Relaxed structures from a DFT study of these cases:
- (cyclopentadienyl)tris(dimethylamido)hafnium adsorbed on a full inhibitor layer of acetylacetone (enol) (bound by Hacac → C5H7O2* + ½ H2; 2.5 per nm²) on bare Ru(0001)
- the reaction [C5H6O2]H* + HfCp(NMe2)3 → [C5H6O2]Hf(C5H5)(NMe2)2* + HNMe2 (HfCp(NMe2)3 = (cyclopentadienyl)tris(dimethylamido)hafnium) at a full inhibitor layer of acetylacetone (enol) (bound by Hacac → C5H7O2* + ½ H2; 2.5 per nm²) on bare Ru(0001)
- the reaction HfCp(NMe2)3 → C11H22HfN3* + H* (by C-H scission; HfCp(NMe2)3 = (cyclopentadienyl)tris(dimethylamido)hafnium) at a full inhibitor layer of acetylacetone (enol) (bound by Hacac → C5H7O2* + ½ H2; 2.5 per nm²) on bare Ru(0001)
- the reaction HfCp(NMe2)3 → Hf(C5H5)(NMe2)2* + NMe2* (HfCp(NMe2)3 = (cyclopentadienyl)tris(dimethylamido)hafnium) at a full inhibitor layer of acetylacetone (enol) (bound by Hacac → C5H7O2* + ½ H2; 2.5 per nm²) on bare Ru(0001)
- (cyclopentadienyl)tris(dimethylamido)hafnium adsorbed on a full inhibitor layer of acetylacetone (enol) (bound by Hacac → C5H7O2* + ½ H2; 2.5 per nm²), less one molecule per cell, on bare Ru(0001)
- the reaction [C5H6O2]H* + HfCp(NMe2)3 → [C5H6O2]Hf(C5H5)(NMe2)2* + HNMe2 (HfCp(NMe2)3 = (cyclopentadienyl)tris(dimethylamido)hafnium) at a full inhibitor layer of acetylacetone (enol) (bound by Hacac → C5H7O2* + ½ H2; 2.5 per nm²), less one molecule per cell, on bare Ru(0001)
- the reaction HfCp(NMe2)3 → C11H22HfN3* + H* (by C-H scission; HfCp(NMe2)3 = (cyclopentadienyl)tris(dimethylamido)hafnium) at a full inhibitor layer of acetylacetone (enol) (bound by Hacac → C5H7O2* + ½ H2; 2.5 per nm²), less one molecule per cell, on bare Ru(0001)
- the reaction HfCp(NMe2)3 → Hf(C5H5)(NMe2)2* + NMe2* (HfCp(NMe2)3 = (cyclopentadienyl)tris(dimethylamido)hafnium) at a full inhibitor layer of acetylacetone (enol) (bound by Hacac → C5H7O2* + ½ H2; 2.5 per nm²), less one molecule per cell, on bare Ru(0001)

They can include metastable forms and reference structures, such as a clean host or a free molecule. Learned potentials proposed many of the starting structures, and made any amorphous part.

A slab (C26H44HfN3O6Ru100), relaxed in r2SCAN+rVV10 with the first 50 atoms held:
180
Lattice="13.485 0 0 -6.7425 11.6784 0 0 0 27.5" pbc="T T F"
Ru 0 1.557 6
Ru 2.697 1.557 6
Ru 5.394 1.557 6
Ru 8.091 1.557 6
Ru 10.788 1.557 6
Ru -1.349 3.893 6
Ru 1.348 3.893 6
Ru 4.045 3.893 6
Ru 6.742 3.893 6
Ru 9.439 3.893 6
Ru -2.697 6.229 6
Ru 0 6.229 6
Ru 2.697 6.229 6
Ru 5.394 6.229 6
Ru 8.091 6.229 6
Ru -4.046 8.564 6
Ru -1.349 8.564 6
Ru 1.348 8.564 6
Ru 4.045 8.564 6
Ru 6.742 8.564 6
Ru -5.394 10.9 6
Ru -2.697 10.9 6
Ru 0 10.9 6
Ru 2.697 10.9 6
Ru 5.394 10.9 6
Ru 1.348 0.779 8.126
Ru 4.045 0.779 8.126
Ru 6.742 0.779 8.126
Ru 9.439 0.779 8.126
Ru 12.136 0.779 8.126
Ru 0 3.114 8.126
Ru 2.697 3.114 8.126
Ru 5.394 3.114 8.126
Ru 8.091 3.114 8.126
Ru 10.788 3.114 8.126
Ru -1.349 5.45 8.126
Ru 1.348 5.45 8.126
Ru 4.045 5.45 8.126
Ru 6.742 5.45 8.126
Ru 9.439 5.45 8.126
Ru -2.697 7.786 8.126
Ru 0 7.786 8.126
Ru 2.697 7.786 8.126
Ru 5.394 7.786 8.126
Ru 8.091 7.786 8.126
Ru -4.046 10.121 8.126
Ru -1.349 10.121 8.126
Ru 1.348 10.121 8.126
Ru 4.045 10.121 8.126
Ru 6.742 10.121 8.126
Ru 0.01 1.55 10.243
Ru 5.399 1.567 10.24
Ru 10.783 1.552 10.249
Ru -1.348 3.9 10.244
Ru 1.359 3.895 10.236
Ru 4.042 3.903 10.242
Ru 9.435 3.899 10.249
Ru -2.711 6.232 10.249
Ru 2.703 6.223 10.249
Ru 5.395 6.228 10.238
Ru -1.351 8.57 10.25
Ru 1.348 8.576 10.244
Ru 0.012 10.915 10.237
Ru 2.715 10.904 10.222
Ru 2.68 1.552 10.255
Ru 8.102 1.551 10.26
Ru 6.748 3.895 10.252
Ru 0.008 6.217 10.256
Ru 8.09 6.241 10.255
Ru -4.052 8.557 10.258
Ru 4.048 8.559 10.269
Ru 6.749 8.566 10.275
Ru -5.397 10.909 10.251
Ru -2.707 10.902 10.257
Ru 5.384 10.905 10.253
Ru 4.035 0.817 12.284
Ru 6.695 0.789 12.285
Ru 12.161 0.78 12.285
Ru -0.046 3.087 12.294
Ru 2.725 3.106 12.288
Ru 5.385 3.123 12.252
Ru 8.092 3.11 12.32
Ru 10.84 3.105 12.265
Ru -1.341 5.429 12.27
Ru 6.75 5.425 12.276
Ru 9.483 5.417 12.349
Ru -2.653 7.782 12.296
Ru -0.009 7.779 12.252
Ru 2.69 7.833 12.291
Ru 5.392 7.781 12.321
Ru -4.033 10.129 12.304
Ru -1.348 10.134 12.261
Ru 1.298 10.108 12.311
Ru 4.073 10.138 12.287
Ru 6.686 10.152 12.297
Ru 1.355 0.818 12.384
Ru 1.307 5.508 12.427
Ru 8.068 7.836 12.443
Ru 9.494 0.804 12.466
Ru 4.091 5.391 12.457
H 1.302 3.851 13.266
H 4.186 1.623 14.112
O 6.724 0.661 14.392
C 4.81 5.84 14.438
O -2.742 7.695 14.414
O 2.707 7.719 14.407
C 0.688 10.061 14.425
C 0.979 11.457 14.43
C 9.369 1.685 14.466
O 8.288 2.612 14.515
H 6.829 4.987 14.482
C 3.436 5.456 14.547
C 9.857 5.483 14.51
C 0.977 6.096 14.534
C 2.36 6.431 14.468
C -3.812 6.896 14.463
O 5.116 7.227 14.508
C 8.18 8.909 14.453
H -3.382 9.037 14.547
O -4.149 9.721 14.471
C 9.072 0.29 14.554
C 1.479 0.994 14.586
H 7.475 2.01 14.58
C 8.368 7.505 14.576
H 4.186 7.658 14.579
H 6.585 10.422 14.569
H 10.974 3.122 14.712
H -0.356 9.826 14.662
H -5.171 11.6 14.741
H -2.621 5.198 14.813
H 0.314 6.934 14.755
H 0.48 1.329 14.86
H 1.408 9.383 14.874
H 3.202 4.477 14.955
H 9.074 4.893 14.978
H 0.697 5.171 15.016
H 7.568 6.925 15.014
H 3.076 11.303 14.976
H 3.894 0.123 15.099
C 3.8 1.214 15.114
H 5.552 3.964 15.138
C 5.884 5.002 15.06
C 7.018 9.574 15.13
H 11.362 1.47 15.179
C 10.569 2.219 15.182
H 6.229 8.85 15.307
N 2.467 1.677 15.361
H -0.291 3.332 15.584
H 4.531 1.615 15.825
H 6.133 5.38 16.059
H 7.362 9.986 16.087
H 10.307 2.475 16.216
C -0.068 3.231 16.639
H -4.07 10.965 16.787
H -0.599 1.104 17.055
H 0.694 5.245 17.191
Hf 2.249 2.389 17.304
C -0.232 2.056 17.411
C 0.471 4.23 17.479
H 4.529 5.642 17.475
H 5.881 3.629 17.586
H 2.783 5.555 17.669
N 3.769 3.692 17.786
C -3.857 11.034 17.855
C 3.722 5.124 18.012
H -2.882 10.556 18.033
H 5.126 2.1 18.068
C 5.074 3.183 18.184
N 2.886 0.733 18.294
H -4.611 10.435 18.392
C 0.203 2.331 18.73
C 0.646 3.674 18.77
H 3.844 5.367 19.079
H 5.288 3.42 19.238
H 0.212 1.632 19.552
H 1.047 4.188 19.631
C 3.133 0.838 19.717
H 4.121 0.434 19.983
H 3.113 1.883 20.042
H 2.384 0.286 20.309

A slab (C26H44HfN3O6Ru100), relaxed in r2SCAN+rVV10 with the first 50 atoms held:
180
Lattice="13.485 0 0 -6.7425 11.6784 0 0 0 27.5" pbc="T T F"
Ru 0 1.557 6
Ru 2.697 1.557 6
Ru 5.394 1.557 6
Ru 8.091 1.557 6
Ru 10.788 1.557 6
Ru -1.349 3.893 6
Ru 1.348 3.893 6
Ru 4.045 3.893 6
Ru 6.742 3.893 6
Ru 9.439 3.893 6
Ru -2.697 6.229 6
Ru 0 6.229 6
Ru 2.697 6.229 6
Ru 5.394 6.229 6
Ru 8.091 6.229 6
Ru -4.046 8.564 6
Ru -1.349 8.564 6
Ru 1.348 8.564 6
Ru 4.045 8.564 6
Ru 6.742 8.564 6
Ru -5.394 10.9 6
Ru -2.697 10.9 6
Ru 0 10.9 6
Ru 2.697 10.9 6
Ru 5.394 10.9 6
Ru 1.348 0.779 8.126
Ru 4.045 0.779 8.126
Ru 6.742 0.779 8.126
Ru 9.439 0.779 8.126
Ru 12.136 0.779 8.126
Ru 0 3.114 8.126
Ru 2.697 3.114 8.126
Ru 5.394 3.114 8.126
Ru 8.091 3.114 8.126
Ru 10.788 3.114 8.126
Ru -1.349 5.45 8.126
Ru 1.348 5.45 8.126
Ru 4.045 5.45 8.126
Ru 6.742 5.45 8.126
Ru 9.439 5.45 8.126
Ru -2.697 7.786 8.126
Ru 0 7.786 8.126
Ru 2.697 7.786 8.126
Ru 5.394 7.786 8.126
Ru 8.091 7.786 8.126
Ru -4.046 10.121 8.126
Ru -1.349 10.121 8.126
Ru 1.348 10.121 8.126
Ru 4.045 10.121 8.126
Ru 6.742 10.121 8.126
Ru 10.783 1.55 10.25
Ru -0.002 1.554 10.248
Ru 2.692 1.582 10.22
Ru 5.398 1.563 10.249
Ru -1.348 3.897 10.243
Ru 1.364 3.897 10.241
Ru -2.711 6.228 10.25
Ru 5.399 6.224 10.241
Ru -1.347 8.567 10.248
Ru 1.35 8.571 10.241
Ru -2.698 10.895 10.243
Ru 0.013 10.911 10.235
Ru 2.713 10.903 10.222
Ru 5.381 10.901 10.248
Ru 8.1 1.553 10.261
Ru 4.036 3.896 10.252
Ru 6.752 3.898 10.255
Ru 9.435 3.898 10.255
Ru 0.009 6.214 10.258
Ru 2.71 6.214 10.254
Ru 8.09 6.242 10.264
Ru -4.053 8.553 10.255
Ru 4.045 8.558 10.265
Ru 6.751 8.569 10.272
Ru -5.401 10.902 10.253
Ru 1.31 0.789 12.298
Ru 4.022 0.777 12.284
Ru 6.702 0.775 12.283
Ru 12.157 0.771 12.286
Ru -0.062 3.085 12.288
Ru 5.402 3.115 12.269
Ru 8.083 3.11 12.324
Ru 10.84 3.103 12.273
Ru -1.338 5.431 12.268
Ru 6.749 5.424 12.286
Ru -2.646 7.782 12.291
Ru -0.003 7.773 12.25
Ru 2.689 7.822 12.288
Ru 5.392 7.785 12.31
Ru -4.028 10.111 12.284
Ru -1.348 10.132 12.256
Ru 1.306 10.099 12.312
Ru 4.072 10.136 12.283
Ru 6.685 10.149 12.293
Ru 2.739 3.028 12.401
Ru 9.483 5.424 12.351
Ru 1.313 5.496 12.418
Ru 8.073 7.838 12.445
Ru 9.489 0.805 12.454
Ru 4.098 5.388 12.468
H 1.337 3.83 13.25
H 3.496 0.614 14.007
C 2.778 1.575 14.058
H 1.744 1.075 14.176
O 6.769 0.61 14.376
C 4.885 5.951 14.447
O -2.71 7.731 14.41
O 2.7 7.712 14.402
C 0.774 10.032 14.445
C 1.043 11.429 14.426
C 9.116 0.304 14.55
C 9.361 1.709 14.455
O 8.259 2.606 14.514
H 6.95 5.221 14.518
C 9.847 5.536 14.512
C 2.417 6.409 14.473
C -3.795 6.955 14.465
O 5.114 7.352 14.472
H 4.156 7.734 14.545
C 8.246 9.004 14.462
H -3.321 9.112 14.536
O -4.079 9.802 14.459
H 7.464 1.977 14.57
H 10.974 3.161 14.621
C 3.539 5.492 14.569
C 1.057 6.006 14.561
C 8.402 7.599 14.585
H 6.804 10.618 14.619
H 5.028 2.58 14.651
H -0.262 9.782 14.693
H -2.635 5.237 14.817
H 0.356 6.807 14.8
H 1.512 9.37 14.886
H 0.019 3.114 15.003
H 3.353 4.511 14.998
H 9.06 4.961 14.991
H 7.593 7.054 15.046
H 3.147 11.348 14.972
C 10.561 2.28 15.132
H 0.849 5.07 15.059
C 6.018 5.231 15.112
H 11.35 1.533 15.17
C 7.121 9.708 15.152
N 3.102 2.091 15.344
H 5.766 4.197 15.303
H 6.264 9.052 15.269
C 4.542 2.101 15.53
H 4.953 1.089 15.58
H 0.109 0.614 15.896
C 0.044 2.829 16.05
H 6.25 5.726 16.064
H 7.481 10.026 16.14
H 10.303 2.594 16.152
H 4.828 2.648 16.431
C 0.079 1.494 16.52
H -3.276 11.31 16.624
H -0.022 4.763 17.149
Hf 2.263 2.47 17.209
C 0.023 3.685 17.17
H 1.934 5.675 17.372
H 3.636 6.118 17.444
C -3.261 11.315 17.716
C 0.075 1.524 17.934
C 2.852 5.52 17.936
N 3.221 4.119 17.984
H -2.254 11.018 18.045
H 5.295 4.522 18.15
H -3.956 10.532 18.061
N 3.117 0.938 18.234
C 0.059 2.88 18.338
H 0.111 0.666 18.589
C 4.493 3.981 18.676
H 4.79 2.934 18.755
H 2.714 5.938 18.945
H 0.064 3.244 19.355
C 3.046 0.941 19.679
H 4.442 4.397 19.693
H 2.334 0.191 20.06
H 4.024 0.721 20.131
H 2.731 1.921 20.053

A slab (C15H21O6Ru100), relaxed in r2SCAN+rVV10 with the first 50 atoms held:
142
Lattice="13.485 0 0 -6.7425 11.6784 0 0 0 25" pbc="T T F"
Ru 0 1.557 6
Ru 2.697 1.557 6
Ru 5.394 1.557 6
Ru 8.091 1.557 6
Ru 10.788 1.557 6
Ru -1.349 3.893 6
Ru 1.348 3.893 6
Ru 4.045 3.893 6
Ru 6.742 3.893 6
Ru 9.439 3.893 6
Ru -2.697 6.229 6
Ru 0 6.229 6
Ru 2.697 6.229 6
Ru 5.394 6.229 6
Ru 8.091 6.229 6
Ru -4.046 8.564 6
Ru -1.349 8.564 6
Ru 1.348 8.564 6
Ru 4.045 8.564 6
Ru 6.742 8.564 6
Ru -5.394 10.9 6
Ru -2.697 10.9 6
Ru 0 10.9 6
Ru 2.697 10.9 6
Ru 5.394 10.9 6
Ru 1.348 0.779 8.126
Ru 4.045 0.779 8.126
Ru 6.742 0.779 8.126
Ru 9.439 0.779 8.126
Ru 12.136 0.779 8.126
Ru 0 3.114 8.126
Ru 2.697 3.114 8.126
Ru 5.394 3.114 8.126
Ru 8.091 3.114 8.126
Ru 10.788 3.114 8.126
Ru -1.349 5.45 8.126
Ru 1.348 5.45 8.126
Ru 4.045 5.45 8.126
Ru 6.742 5.45 8.126
Ru 9.439 5.45 8.126
Ru -2.697 7.786 8.126
Ru 0 7.786 8.126
Ru 2.697 7.786 8.126
Ru 5.394 7.786 8.126
Ru 8.091 7.786 8.126
Ru -4.046 10.121 8.126
Ru -1.349 10.121 8.126
Ru 1.348 10.121 8.126
Ru 4.045 10.121 8.126
Ru 6.742 10.121 8.126
Ru 5.391 1.561 10.25
Ru -1.345 3.893 10.248
Ru 1.353 3.897 10.241
Ru 4.045 3.897 10.244
Ru 2.707 6.221 10.245
Ru 5.397 6.227 10.238
Ru -1.354 8.568 10.247
Ru 1.352 8.573 10.247
Ru -2.705 10.905 10.249
Ru 0.012 10.913 10.242
Ru 2.714 10.904 10.226
Ru 0.002 1.555 10.254
Ru 2.693 1.555 10.251
Ru 8.098 1.551 10.261
Ru 10.787 1.552 10.252
Ru 6.748 3.894 10.251
Ru 9.439 3.899 10.256
Ru -2.71 6.229 10.25
Ru 0.009 6.218 10.259
Ru 8.09 6.242 10.263
Ru -4.053 8.56 10.258
Ru 4.045 8.558 10.273
Ru 6.743 8.567 10.279
Ru -5.399 10.9 10.251
Ru 5.383 10.904 10.258
Ru 1.336 0.804 12.292
Ru 4.015 0.811 12.281
Ru 6.69 0.781 12.295
Ru 12.169 0.772 12.293
Ru 0.015 3.083 12.288
Ru 2.704 3.068 12.282
Ru 5.371 3.092 12.267
Ru 8.091 3.111 12.32
Ru 10.838 3.106 12.277
Ru -1.334 5.432 12.272
Ru 6.747 5.425 12.281
Ru 9.477 5.424 12.349
Ru -2.656 7.78 12.295
Ru -0.012 7.788 12.253
Ru 2.672 7.804 12.301
Ru 5.377 7.774 12.328
Ru -1.355 10.14 12.261
Ru 1.305 10.101 12.315
Ru 4.069 10.13 12.291
Ru -4.034 10.154 12.314
Ru 6.696 10.156 12.305
Ru 4.084 5.377 12.431
Ru 1.3 5.455 12.363
Ru 8.065 7.828 12.427
Ru 9.495 0.804 12.462
O 6.766 0.654 14.399
C 4.806 5.814 14.431
C 2.316 6.238 14.444
O 2.569 7.551 14.399
O -2.755 7.721 14.409
C 0.772 10.065 14.443
C 1.034 11.468 14.44
C 9.394 1.721 14.459
O 8.297 2.625 14.507
H 6.87 5.085 14.514
C 3.459 5.346 14.519
C 9.792 5.535 14.512
C 0.983 5.756 14.54
C -3.845 6.955 14.461
O 5.043 7.213 14.524
C 8.21 9.011 14.472
O -4.118 9.798 14.48
C 9.12 0.322 14.56
H 7.493 2.005 14.581
H 11.021 3.165 14.622
H 4.1 7.595 14.594
C 8.35 7.602 14.578
H -3.36 9.113 14.557
H 6.802 10.665 14.601
H -0.26 9.81 14.699
H -2.696 5.237 14.832
H 0.233 6.496 14.814
H 3.287 4.348 14.91
H 1.511 9.407 14.889
H 0.838 4.775 14.98
H 8.997 4.963 14.981
H 7.531 7.051 15.017
H 3.137 11.351 14.983
C 10.601 2.291 15.141
H 5.643 3.959 15.085
C 5.909 5.018 15.058
C 7.068 9.729 15.121
H 11.392 1.543 15.197
H 6.193 9.089 15.191
H 6.096 5.373 16.08
H 7.389 10.029 16.126
H 10.326 2.622 16.15

A slab (C26H44HfN3O6Ru100), relaxed in r2SCAN+rVV10 with the first 50 atoms held:
180
Lattice="13.485 0 0 -6.7425 11.6784 0 0 0 27.5" pbc="T T F"
Ru 0 1.557 6
Ru 2.697 1.557 6
Ru 5.394 1.557 6
Ru 8.091 1.557 6
Ru 10.788 1.557 6
Ru -1.349 3.893 6
Ru 1.348 3.893 6
Ru 4.045 3.893 6
Ru 6.742 3.893 6
Ru 9.439 3.893 6
Ru -2.697 6.229 6
Ru 0 6.229 6
Ru 2.697 6.229 6
Ru 5.394 6.229 6
Ru 8.091 6.229 6
Ru -4.046 8.564 6
Ru -1.349 8.564 6
Ru 1.348 8.564 6
Ru 4.045 8.564 6
Ru 6.742 8.564 6
Ru -5.394 10.9 6
Ru -2.697 10.9 6
Ru 0 10.9 6
Ru 2.697 10.9 6
Ru 5.394 10.9 6
Ru 1.348 0.779 8.126
Ru 4.045 0.779 8.126
Ru 6.742 0.779 8.126
Ru 9.439 0.779 8.126
Ru 12.136 0.779 8.126
Ru 0 3.114 8.126
Ru 2.697 3.114 8.126
Ru 5.394 3.114 8.126
Ru 8.091 3.114 8.126
Ru 10.788 3.114 8.126
Ru -1.349 5.45 8.126
Ru 1.348 5.45 8.126
Ru 4.045 5.45 8.126
Ru 6.742 5.45 8.126
Ru 9.439 5.45 8.126
Ru -2.697 7.786 8.126
Ru 0 7.786 8.126
Ru 2.697 7.786 8.126
Ru 5.394 7.786 8.126
Ru 8.091 7.786 8.126
Ru -4.046 10.121 8.126
Ru -1.349 10.121 8.126
Ru 1.348 10.121 8.126
Ru 4.045 10.121 8.126
Ru 6.742 10.121 8.126
Ru 0.003 1.542 10.25
Ru 2.688 1.563 10.23
Ru 5.399 1.57 10.245
Ru 10.785 1.551 10.248
Ru -1.353 3.896 10.246
Ru 1.362 3.904 10.242
Ru 2.706 6.221 10.248
Ru 5.395 6.224 10.24
Ru -1.352 8.566 10.246
Ru 1.352 8.573 10.248
Ru -2.708 10.895 10.246
Ru 0.014 10.91 10.239
Ru 2.712 10.903 10.225
Ru 8.102 1.549 10.263
Ru 4.039 3.899 10.253
Ru 6.747 3.891 10.254
Ru 9.435 3.896 10.254
Ru -2.714 6.231 10.251
Ru 0.008 6.219 10.256
Ru 8.089 6.243 10.257
Ru -4.055 8.554 10.262
Ru 4.044 8.556 10.274
Ru 6.747 8.565 10.28
Ru -5.401 10.898 10.251
Ru 5.384 10.903 10.257
Ru 1.356 0.821 12.342
Ru 4.057 0.774 12.253
Ru 6.693 0.782 12.296
Ru 12.153 0.758 12.29
Ru 2.677 3.045 12.33
Ru -0.04 3.117 12.253
Ru 5.399 3.106 12.265
Ru 8.082 3.109 12.325
Ru 10.828 3.106 12.269
Ru -1.338 5.435 12.267
Ru 6.747 5.425 12.276
Ru -2.654 7.778 12.3
Ru -0.013 7.782 12.251
Ru 2.68 7.815 12.303
Ru 5.384 7.774 12.328
Ru -4.029 10.125 12.306
Ru -1.353 10.134 12.256
Ru 1.301 10.103 12.321
Ru 4.076 10.133 12.291
Ru 6.693 10.157 12.296
Ru 9.475 5.42 12.35
Ru 1.298 5.475 12.368
Ru 9.505 0.808 12.48
Ru 4.085 5.374 12.455
Ru 8.058 7.846 12.466
N 2.059 1.925 14.089
H 4.009 1.021 14.293
O 6.756 0.647 14.425
C 4.809 5.82 14.44
C 2.328 6.303 14.449
O 2.612 7.608 14.412
O -2.751 7.689 14.424
C 9.406 1.686 14.467
O 8.312 2.604 14.526
H 0.207 2.878 14.498
C 3.448 5.384 14.529
C 9.813 5.494 14.517
C 0.976 5.867 14.531
C -3.837 6.91 14.474
O 5.074 7.216 14.547
H -3.359 9.043 14.547
C 8.199 8.956 14.464
O -4.112 9.746 14.49
C 0.742 10.049 14.452
C 1.019 11.446 14.45
C 9.11 0.287 14.562
H 7.506 1.983 14.564
H 6.854 5.057 14.591
C 8.354 7.544 14.595
H 4.139 7.616 14.601
H 11.02 3.12 14.731
H -0.297 9.797 14.69
H 6.873 10.646 14.742
C 3.034 1.186 14.805
H -2.669 5.197 14.821
H 0.251 6.642 14.782
H 3.248 4.389 14.917
H 1.474 9.375 14.885
C 1.006 2.319 15.01
H 0.785 4.909 14.998
H 9.023 4.91 14.981
H 7.544 6.988 15.046
H 3.121 11.301 14.975
H 5.59 3.947 15.096
C 5.878 5.001 15.1
H 2.663 0.252 15.234
H 11.386 1.468 15.223
C 10.6 2.224 15.202
H 6.188 9.069 15.208
C 7.095 9.667 15.191
H 0.538 1.442 15.48
H 3.414 1.833 15.744
H 1.426 2.961 15.805
H 6.026 5.337 16.137
H 10.309 2.491 16.228
H 7.431 9.844 16.224
H 7.061 2.716 16.622
H 5.855 1.449 16.66
H -3.286 10.918 17.017
H 2.457 5.81 17.162
C 6.417 2.149 17.304
H 0.493 4.577 17.476
H 1.106 0.377 17.632
H 4.025 5.2 17.69
Hf 3.67 2.319 17.847
C 2.963 5.227 17.94
C -3.488 11.523 17.89
H 7.056 1.548 17.967
N 5.527 3.032 18.046
N 2.401 3.877 18.014
C 2.006 0.43 18.227
H 0.509 2.968 18.206
C 0.97 3.954 18.244
H 6.879 4.63 18.269
C 4.171 0.144 18.926
C 6.24 3.972 18.875
H 2.841 5.757 18.895
H -1.533 11.526 18.958
H 0.745 4.409 19.219
C 2.16 1.115 19.448
H 5.543 4.595 19.436
H 6.894 3.455 19.592
C 3.509 0.964 19.874
H 1.401 1.682 19.963
H 3.938 1.365 20.78

A slab (C26H44HfN3O6Ru100), relaxed in r2SCAN+rVV10 with the first 50 atoms held:
180
Lattice="13.485 0 0 -6.7425 11.6784 0 0 0 27.5" pbc="T T F"
Ru 0 1.557 6
Ru 2.697 1.557 6
Ru 5.394 1.557 6
Ru 8.091 1.557 6
Ru 10.788 1.557 6
Ru -1.349 3.893 6
Ru 1.348 3.893 6
Ru 4.045 3.893 6
Ru 6.742 3.893 6
Ru 9.439 3.893 6
Ru -2.697 6.229 6
Ru 0 6.229 6
Ru 2.697 6.229 6
Ru 5.394 6.229 6
Ru 8.091 6.229 6
Ru -4.046 8.564 6
Ru -1.349 8.564 6
Ru 1.348 8.564 6
Ru 4.045 8.564 6
Ru 6.742 8.564 6
Ru -5.394 10.9 6
Ru -2.697 10.9 6
Ru 0 10.9 6
Ru 2.697 10.9 6
Ru 5.394 10.9 6
Ru 1.348 0.779 8.126
Ru 4.045 0.779 8.126
Ru 6.742 0.779 8.126
Ru 9.439 0.779 8.126
Ru 12.136 0.779 8.126
Ru 0 3.114 8.126
Ru 2.697 3.114 8.126
Ru 5.394 3.114 8.126
Ru 8.091 3.114 8.126
Ru 10.788 3.114 8.126
Ru -1.349 5.45 8.126
Ru 1.348 5.45 8.126
Ru 4.045 5.45 8.126
Ru 6.742 5.45 8.126
Ru 9.439 5.45 8.126
Ru -2.697 7.786 8.126
Ru 0 7.786 8.126
Ru 2.697 7.786 8.126
Ru 5.394 7.786 8.126
Ru 8.091 7.786 8.126
Ru -4.046 10.121 8.126
Ru -1.349 10.121 8.126
Ru 1.348 10.121 8.126
Ru 4.045 10.121 8.126
Ru 6.742 10.121 8.126
Ru 0.003 1.543 10.249
Ru 2.687 1.561 10.23
Ru 5.4 1.572 10.241
Ru -1.351 3.895 10.247
Ru 1.365 3.9 10.245
Ru 2.707 6.219 10.249
Ru 5.395 6.223 10.241
Ru -1.35 8.566 10.244
Ru 1.351 8.574 10.248
Ru -2.705 10.895 10.24
Ru 0.015 10.911 10.241
Ru 2.711 10.904 10.227
Ru 8.103 1.55 10.263
Ru 10.785 1.551 10.25
Ru 4.037 3.897 10.257
Ru 6.747 3.892 10.253
Ru 9.436 3.897 10.255
Ru -2.713 6.23 10.25
Ru 0.008 6.217 10.257
Ru 8.089 6.243 10.258
Ru -4.053 8.554 10.257
Ru 4.044 8.557 10.273
Ru 6.746 8.566 10.279
Ru -5.405 10.9 10.255
Ru 5.383 10.904 10.257
Ru 4.071 0.774 12.237
Ru 1.366 0.811 12.346
Ru 6.689 0.785 12.302
Ru 12.155 0.76 12.291
Ru 2.691 3.025 12.346
Ru -0.036 3.113 12.256
Ru 5.396 3.103 12.267
Ru 8.082 3.112 12.324
Ru 10.831 3.107 12.27
Ru -1.338 5.433 12.267
Ru 6.746 5.426 12.276
Ru -2.654 7.781 12.298
Ru -0.014 7.78 12.251
Ru 2.678 7.817 12.299
Ru 5.38 7.777 12.326
Ru -4.031 10.131 12.296
Ru -1.358 10.139 12.255
Ru 1.299 10.105 12.325
Ru 4.074 10.134 12.29
Ru 6.689 10.154 12.297
Ru 9.475 5.424 12.352
Ru 1.298 5.477 12.367
Ru 9.505 0.809 12.481
Ru 4.083 5.377 12.459
Ru 8.055 7.844 12.461
N 2.064 1.852 14.14
O 6.745 0.642 14.444
H 3.85 0.668 14.363
C 4.799 5.84 14.435
O 2.611 7.627 14.409
O -2.774 7.714 14.426
C 8.176 8.974 14.445
C 9.406 1.69 14.464
O 8.316 2.614 14.523
H 0.204 2.801 14.489
C 3.437 5.405 14.535
C 9.799 5.513 14.521
C 0.959 5.909 14.521
C 2.318 6.324 14.453
C -3.86 6.929 14.474
O 5.067 7.237 14.538
H -3.378 9.026 14.498
O -4.126 9.756 14.461
C 0.749 10.047 14.462
C 1.017 11.447 14.456
C 9.107 0.292 14.564
H 7.508 2.006 14.563
H 6.843 5.076 14.588
H 4.13 7.636 14.593
C 8.333 7.563 14.592
H 11.013 3.13 14.734
H -0.289 9.78 14.684
H 6.87 10.678 14.737
H -2.684 5.221 14.83
H 0.248 6.701 14.757
C 3.118 1.282 14.929
H 3.242 4.41 14.925
H 1.487 9.376 14.889
C 1.056 2.38 15.046
H 9.008 4.927 14.981
H 0.735 4.961 14.995
H 7.522 7.011 15.047
H 3.12 11.307 14.975
H 5.58 3.978 15.12
C 5.869 5.031 15.102
H 11.389 1.477 15.219
C 10.598 2.229 15.201
H 6.173 9.108 15.212
C 7.086 9.697 15.183
H 3.744 2.115 15.399
H 2.688 0.584 15.7
H 0.657 1.588 15.701
H 1.472 3.176 15.677
H 6.022 5.389 16.131
H 10.306 2.491 16.229
H 7.433 9.875 16.213
H -3.076 10.12 16.281
H 6.645 1.661 16.528
H 7.137 3.322 16.805
H -0.592 10.985 16.788
C -2.734 10.557 17.207
C 6.689 2.447 17.287
H 2.909 3.891 17.408
Hf 3.928 1.376 17.485
C -1.424 11.02 17.479
H 1.176 3.722 17.708
N 5.364 2.756 17.81
H 7.369 2.119 18.088
C 2.168 3.54 18.138
H 5.792 4.749 18.345
C -3.532 10.799 18.344
H -4.583 10.566 18.433
N 2.349 2.125 18.462
C 5.44 3.813 18.797
C -1.411 11.545 18.795
H 0.336 1.804 18.972
H 2.268 4.165 19.035
H 6.183 0.298 19.299
H 4.472 3.999 19.258
C -2.719 11.421 19.326
C 1.339 1.699 19.405
H 6.151 3.549 19.594
H 1.479 0.659 19.689
H 3.71 0.062 20.309
H 1.369 2.315 20.314
